Relaxed point defects in AlTi2Mo4Co (R-3m)

Each is one defect in a periodic cell, named by the atoms that it adds and removes. Nearby atoms may have rearranged, and its site needn't be the most stable one. Unless it was free, the lattice is the bulk crystal's, which may come from another functional.

One Ti vacancy (Al10Co10Mo40Ti19), relaxed in r2SCAN:
79
Lattice="4.3746 -5.0439 -7.2994 8.7491 7.5655 0.0002 4.3746 -15.1311 -0.0004" pbc="T T T"
Al 10.938 -16.402 -7.294
Al 13.194 -12.656 -7.267
Al 10.945 -8.838 -7.295
Al 15.314 -8.823 -7.293
Al 8.68 -5.098 -7.263
Al 13.117 -4.994 -7.273
Mo 6.563 -13.856 -6.267
Mo 10.961 -13.882 -6.267
Mo 13.137 -10.106 -6.253
Mo 10.918 -6.305 -6.258
Mo 8.749 -17.666 -6.238
Mo 8.756 -10.096 -6.248
Mo 6.371 -6.401 -6.169
Mo 8.738 -2.545 -6.244
Mo 13.124 -2.39 -6.198
Mo 11.123 1.169 -6.173
Mo 8.753 -15.134 -5.568
Mo 10.95 -11.361 -5.56
Mo 6.556 -11.329 -5.561
Mo 8.714 -7.579 -5.557
Mo 13.123 -7.563 -5.565
Mo 10.94 -3.77 -5.555
Mo 8.793 -0.013 -5.557
Mo 15.33 -11.375 -5.546
Mo 6.544 -3.814 -5.546
Mo 4.375 -5.165 -4.583
Ti 6.558 -16.387 -4.497
Ti 8.755 -12.616 -4.51
Ti 13.14 -12.635 -4.495
Ti 6.497 -8.801 -4.543
Ti 10.937 -8.83 -4.5
Ti 8.739 -5.067 -4.498
Ti 13.123 -5.026 -4.503
Ti 6.571 -1.255 -4.5
Ti 11.011 -1.233 -4.54
Co 8.748 -10.099 -3.651
Co 4.377 -2.534 -3.653
Co 6.563 -13.872 -3.643
Co 4.377 -10.136 -3.605
Co 13.13 -10.101 -3.621
Co 6.601 -6.305 -3.603
Co 10.936 -6.311 -3.64
Co 8.753 -2.529 -3.644
Co 6.563 1.251 -3.64
Co 10.908 1.263 -3.606
Ti 4.382 -7.565 -2.911
Ti 6.578 -11.357 -2.791
Ti 10.949 -11.355 -2.792
Ti 8.771 -7.599 -2.784
Ti 13.124 -7.584 -2.802
Ti 6.551 -3.784 -2.804
Ti 10.924 -3.79 -2.791
Ti 4.361 -0.023 -2.776
Ti 8.746 -0.019 -2.787
Ti 10.947 3.785 -2.81
Mo 4.383 -5.078 -1.78
Mo 4.375 -12.616 -1.717
Mo 8.749 -12.623 -1.724
Mo 6.559 -8.828 -1.741
Mo 10.962 -8.849 -1.701
Mo 8.751 -5.049 -1.72
Mo 2.166 -1.286 -1.703
Mo 6.557 -1.271 -1.72
Mo 10.953 -1.256 -1.741
Mo 8.749 2.526 -1.712
Mo 6.56 -13.883 -1.007
Mo 4.38 -10.092 -1.021
Mo 8.756 -10.103 -1.022
Mo 6.582 -6.322 -1.013
Mo 10.94 -6.311 -1.008
Mo 4.374 -2.552 -1.024
Mo 8.752 -2.513 -1.02
Mo 6.544 1.244 -1.017
Mo 10.946 1.253 -1.021
Mo 8.751 5.023 -0.942
Al 4.389 -7.57 -0.032
Al 13.124 -7.537 -0.047
Al 2.222 -3.817 -0.037
Al 6.526 3.746 -0.025

One Mo vacancy (Al10Co10Mo39Ti20, net moment 0.1 μB), relaxed in r2SCAN:
79
Lattice="4.3746 -5.0439 -7.2994 8.7491 7.5655 0.0002 4.3746 -15.1311 -0.0004" pbc="T T T"
Al 8.75 -12.643 -7.268
Al 6.535 -8.805 -7.266
Al 10.972 -8.8 -7.27
Al 4.366 -5.047 -7.276
Mo 8.752 -10.086 -6.352
Mo 8.747 -17.657 -6.277
Mo 6.568 -13.865 -6.276
Mo 10.933 -13.868 -6.274
Mo 13.124 -10.082 -6.273
Mo 6.561 -6.305 -6.278
Mo 10.953 -6.297 -6.277
Mo 8.745 -2.539 -6.274
Mo 13.126 -2.509 -6.275
Mo 10.919 1.27 -6.284
Mo 8.75 -15.132 -5.575
Mo 15.319 -11.355 -5.556
Mo 6.583 -11.333 -5.587
Mo 10.918 -11.336 -5.585
Mo 8.755 -7.584 -5.591
Mo 13.128 -7.562 -5.575
Mo 6.548 -3.795 -5.556
Mo 10.941 -3.783 -5.578
Mo 8.745 -0.003 -5.58
Mo 13.118 0.02 -5.561
Ti 6.549 -16.396 -4.506
Ti 8.749 -12.597 -4.501
Ti 13.116 -12.587 -4.509
Ti 6.561 -8.834 -4.5
Ti 10.928 -8.83 -4.504
Ti 8.749 -5.036 -4.509
Ti 13.134 -5.029 -4.514
Ti 6.577 -1.265 -4.504
Ti 10.944 -1.267 -4.506
Ti 4.372 -5.042 -4.418
Co 6.562 -13.875 -3.652
Co 4.375 -10.074 -3.653
Co 8.746 -10.081 -3.679
Co 6.59 -6.321 -3.693
Co 10.936 -6.303 -3.656
Co 4.376 -2.483 -3.694
Co 8.746 -2.524 -3.653
Co 10.905 1.246 -3.695
Co 6.566 1.258 -3.654
Co 13.128 -10.087 -3.65
Ti 6.564 -11.351 -2.8
Ti 10.937 -11.355 -2.799
Ti 8.73 -7.551 -2.804
Ti 13.122 -7.567 -2.791
Ti 4.376 -7.475 -2.757
Ti 2.268 -3.828 -2.753
Ti 6.481 -3.829 -2.754
Ti 10.934 -3.786 -2.798
Ti 4.377 -0.023 -2.795
Ti 8.766 0.011 -2.799
Mo 4.374 -12.615 -1.731
Mo 8.749 -12.617 -1.732
Mo 6.544 -8.799 -1.739
Mo 10.925 -8.822 -1.736
Mo 8.719 -5.035 -1.738
Mo 2.199 -1.289 -1.737
Mo 6.56 -1.283 -1.74
Mo 10.957 -1.232 -1.738
Mo 8.778 2.526 -1.738
Mo 4.377 -10.087 -1.057
Mo 2.316 -6.227 -1.103
Mo 6.434 -6.226 -1.1
Mo 4.378 -2.66 -1.105
Mo 8.761 -2.509 -1.054
Mo 8.748 5.045 -1.05
Mo 6.565 -13.89 -1.033
Mo 8.738 -10.078 -1.045
Mo 10.921 -6.302 -1.034
Mo 6.575 1.25 -1.04
Al 6.561 -11.355 -0.006
Al 8.695 -7.535 -0.026
Al 10.937 -3.779 -0.005
Al 4.383 -0.057 -0.025
Al 8.804 0.032 -0.028
Al 6.555 3.783 -0.008

One Co vacancy (Al10Co9Mo40Ti20, net moment 1.3 μB), relaxed in r2SCAN:
79
Lattice="4.3746 -5.0439 -7.2994 8.7491 7.5655 0.0002 4.3746 -15.1311 -0.0004" pbc="T T T"
Al 8.759 -20.159 -7.298
Al 8.737 -12.611 -7.284
Al 6.541 -8.82 -7.294
Al 10.934 -8.847 -7.293
Al 8.745 -5.048 -7.29
Mo 8.763 -17.638 -6.276
Mo 6.545 -13.877 -6.268
Mo 10.927 -13.874 -6.26
Mo 13.136 -10.11 -6.282
Mo 6.551 -6.295 -6.268
Mo 10.938 -6.305 -6.27
Mo 8.744 -2.529 -6.254
Mo 13.091 -2.509 -6.28
Mo 10.949 1.272 -6.254
Mo 8.738 -10.088 -6.23
Mo 8.738 -15.135 -5.558
Mo 6.53 -11.36 -5.581
Mo 10.956 -11.358 -5.575
Mo 15.315 -11.342 -5.561
Mo 13.118 -7.576 -5.565
Mo 8.743 -7.541 -5.578
Mo 6.547 -3.78 -5.56
Mo 10.934 -3.78 -5.563
Mo 8.747 -0.003 -5.574
Mo 13.122 -0.003 -5.556
Ti 6.561 -16.397 -4.504
Ti 8.74 -12.624 -4.478
Ti 13.136 -12.641 -4.515
Ti 6.54 -8.82 -4.484
Ti 10.945 -8.824 -4.485
Ti 4.367 -5.034 -4.502
Ti 8.743 -5.026 -4.503
Ti 13.105 -5.045 -4.509
Ti 6.576 -1.251 -4.506
Ti 10.908 -1.242 -4.507
Co 13.141 -10.097 -3.656
Co 10.94 -6.285 -3.652
Co 13.094 -2.521 -3.655
Co 6.533 -13.895 -3.65
Mo 8.744 -10.09 -3.619
Co 6.546 -6.283 -3.65
Co 4.373 -2.514 -3.642
Co 8.741 -2.535 -3.631
Co 6.56 1.247 -3.637
Co 10.952 1.266 -3.626
Ti 6.519 -11.369 -2.834
Ti 10.969 -11.368 -2.833
Ti 4.386 -7.576 -2.778
Ti 13.104 -7.582 -2.784
Ti 8.743 -7.525 -2.832
Ti 6.547 -3.792 -2.784
Ti 10.937 -3.781 -2.79
Ti 4.369 0.011 -2.779
Ti 8.739 -0.003 -2.806
Ti 10.932 3.783 -2.787
Mo 4.366 -12.611 -1.722
Mo 8.742 -12.576 -1.673
Mo 6.583 -8.847 -1.676
Mo 10.907 -8.841 -1.675
Mo 4.37 -5.046 -1.713
Mo 8.745 -5.046 -1.725
Mo 2.178 -1.259 -1.717
Mo 6.558 -1.259 -1.72
Mo 10.93 -1.263 -1.717
Mo 8.742 2.523 -1.728
Mo 6.586 -13.842 -1.028
Mo 4.406 -10.075 -1.028
Mo 6.563 -6.35 -1.023
Mo 10.93 -6.343 -1.028
Mo 4.369 -2.523 -1.025
Mo 8.742 -2.534 -1.027
Mo 6.522 1.292 -1.027
Mo 10.927 1.262 -1.022
Mo 8.706 5.058 -1.026
Al 6.635 -11.303 -0.016
Al 8.747 -7.66 -0.016
Al 10.944 -3.792 -0.007
Al 8.729 0.008 -0.01
Al 6.477 3.833 -0.014

One Al vacancy (Al9Co10Mo40Ti20, net moment 0.2 μB), relaxed in r2SCAN:
79
Lattice="4.3746 -5.0439 -7.2994 8.7491 7.5655 0.0002 4.3746 -15.1311 -0.0004" pbc="T T T"
Al 15.32 -8.85 -7.299
Al 10.947 -1.241 -7.298
Mo 8.752 -17.76 -6.311
Mo 6.566 -13.886 -6.268
Mo 10.943 -13.879 -6.271
Mo 8.74 -10.076 -6.274
Mo 13.116 -10.084 -6.262
Mo 10.922 -6.303 -6.272
Mo 6.47 -6.246 -6.306
Mo 8.763 -2.505 -6.265
Mo 13.125 -2.523 -6.264
Mo 11.028 1.317 -6.305
Mo 8.75 -15.165 -5.588
Mo 6.563 -11.35 -5.567
Mo 10.936 -11.35 -5.563
Mo 13.122 -7.567 -5.56
Mo 8.721 -7.549 -5.584
Mo 10.936 -3.783 -5.564
Mo 8.777 0.018 -5.584
Mo 15.294 -11.337 -5.54
Mo 6.582 -3.771 -5.542
Mo 13.124 -0.015 -5.542
Ti 4.377 -5.043 -4.56
Ti 6.568 -16.395 -4.508
Ti 8.748 -12.609 -4.502
Ti 13.132 -12.612 -4.498
Ti 6.562 -8.813 -4.507
Ti 10.935 -8.82 -4.506
Ti 8.743 -5.046 -4.5
Ti 13.122 -5.05 -4.513
Ti 6.556 -1.263 -4.507
Ti 10.939 -1.244 -4.505
Co 8.738 -10.095 -3.66
Co 6.561 -6.302 -3.655
Co 4.386 -2.531 -3.667
Co 10.94 1.268 -3.655
Co 6.558 -13.878 -3.645
Co 4.375 -10.087 -3.65
Co 13.112 -10.078 -3.633
Co 10.937 -6.308 -3.644
Co 8.76 -2.515 -3.64
Co 6.562 1.261 -3.65
Ti 6.559 -11.365 -2.795
Ti 10.942 -11.347 -2.793
Ti 4.376 -7.56 -2.787
Ti 8.755 -7.564 -2.799
Ti 6.563 -3.789 -2.794
Ti 10.937 -3.796 -2.793
Ti 4.366 0.002 -2.801
Ti 8.751 0 -2.797
Ti 10.931 3.786 -2.791
Ti 13.121 -7.566 -2.739
Mo 4.374 -12.594 -1.757
Mo 10.916 -8.838 -1.757
Mo 2.204 -1.272 -1.759
Mo 8.722 -12.627 -1.716
Mo 6.563 -8.826 -1.735
Mo 8.777 -5.061 -1.716
Mo 4.376 -5.042 -1.74
Mo 6.563 -1.26 -1.737
Mo 10.935 -1.259 -1.733
Mo 8.748 2.556 -1.711
Mo 6.47 -13.926 -0.995
Mo 4.373 -10.087 -1.035
Mo 8.735 -10.104 -1.035
Mo 11.029 -6.363 -0.993
Mo 6.576 -6.306 -1.028
Mo 4.383 -2.525 -1.038
Mo 8.758 -2.534 -1.026
Mo 6.555 1.27 -1.029
Mo 10.932 1.277 -1.032
Mo 8.747 5.151 -0.989
Al 6.551 -11.368 -0.002
Al 4.375 -7.563 0
Al 8.768 -7.569 0
Al 2.178 -3.759 -0.001
Al 6.562 -3.783 0
Al 4.355 0.004 -0.001
Al 8.749 -0.003 -0.001
